Relaxed crystal structures

Ag2O3 (Fdd2), relaxed in PBE:
{"group": "Fdd2", "cell": {"a": 10.581, "b": 12.947, "c": 3.868}, "sites": [["Ag", "16b", 0.1167, 0.2035, 0], ["O", "8a", 0, 0, 0.0729], ["O", "16b", 0.016, 0.3323, 0.1237]]}

AgO (P21/c), relaxed in PBE:
{"group": "P2_1/c", "cell": {"a": 5.738, "b": 3.738, "c": 5.592, "beta": 106.65}, "sites": [["Ag", "2a", 0, 0, 0], ["Ag", "2d", 0.5, 0, 0.5], ["O", "4e", 0.2926, 0.3149, 0.2188]]}

AgO (P42/mmc), no spin, relaxed in PBE:
{"group": "P4_2/mmc", "cell": {"a": 3.294, "c": 5.559}, "sites": [["Ag", "2c", 0, 0.5, 0], ["O", "2e", 0, 0, 0.25]]}

Ag3O4 (P21/c), relaxed in PBE:
{"group": "P2_1/c", "cell": {"a": 3.807, "b": 9.256, "c": 5.706, "beta": 104.22}, "sites": [["Ag", "2a", 0, 0, 0], ["Ag", "4e", 0.7044, 0.1413, 0.4481], ["O", "4e", 0.4614, 0.9576, 0.2704], ["O", "4e", 0.9412, 0.192, 0.168]]}

Ag2O (Pn-3m), relaxed in PBE:
{"group": "Pn-3m", "origin": 1, "cell": {"a": 4.812}, "sites": [["Ag", "4b", 0.25, 0.25, 0.25], ["O", "2a", 0, 0, 0]]}

Ag3O4 (Pm-3n), relaxed in PBE:
{"group": "Pm-3n", "cell": {"a": 5.799}, "sites": [["Ag", "6c", 0.25, 0, 0.5], ["O", "8e", 0.25, 0.25, 0.25]]}

Ag2PdO4 (P42/mmc), no spin, relaxed in PBE:
{"group": "P4_2/mmc", "cell": {"a": 5.747, "c": 5.715}, "sites": [["Ag", "4j", 0.2543, 0, 0], ["Pd", "2f", 0.5, 0.5, 0.25], ["O", "8n", 0.2566, 0.2566, 0.25]]}

Ag3O4 (Fm-3m), relaxed in PBE:
{"group": "Fm-3m", "cell": {"a": 9.823}, "sites": [["Ag", "24d", 0, 0.25, 0.25], ["O", "32f", 0.1422, 0.1422, 0.1422]]}

AgO2 (P42/mnm), relaxed in PBE:
{"group": "P4_2/mnm", "cell": {"a": 4.653, "c": 3.338}, "sites": [["Ag", "2a", 0, 0, 0], ["O", "4f", 0.3108, 0.3108, 0]]}

AgO2 (Pa-3), relaxed in PBE:
{"group": "Pa-3", "cell": {"a": 5.384}, "sites": [["Ag", "4a", 0, 0, 0], ["O", "8c", 0.4254, 0.4254, 0.4254]]}

AgO (I41/a), relaxed in PBE:
{"group": "I4_1/a", "origin": 2, "cell": {"a": 6.903, "c": 9.503}, "sites": [["Ag", "8c", 0, 0, 0], ["Ag", "8d", 0, 0, 0.5], ["O", "16f", 0.09, 0.007, 0.2058]]}

AgO (Pm-3m), relaxed in PBE:
{"group": "Pm-3m", "cell": {"a": 4.348}, "sites": [["Ag", "3c", 0, 0.5, 0.5], ["O", "3d", 0.5, 0, 0]]}

Ag3O (P-31m), relaxed in PBE:
{"group": "P-31m", "cell": {"a": 5.37, "c": 5.052}, "sites": [["Ag", "6k", 0.3126, 0, 0.2803], ["O", "2c", "1/3", "2/3", 0]]}
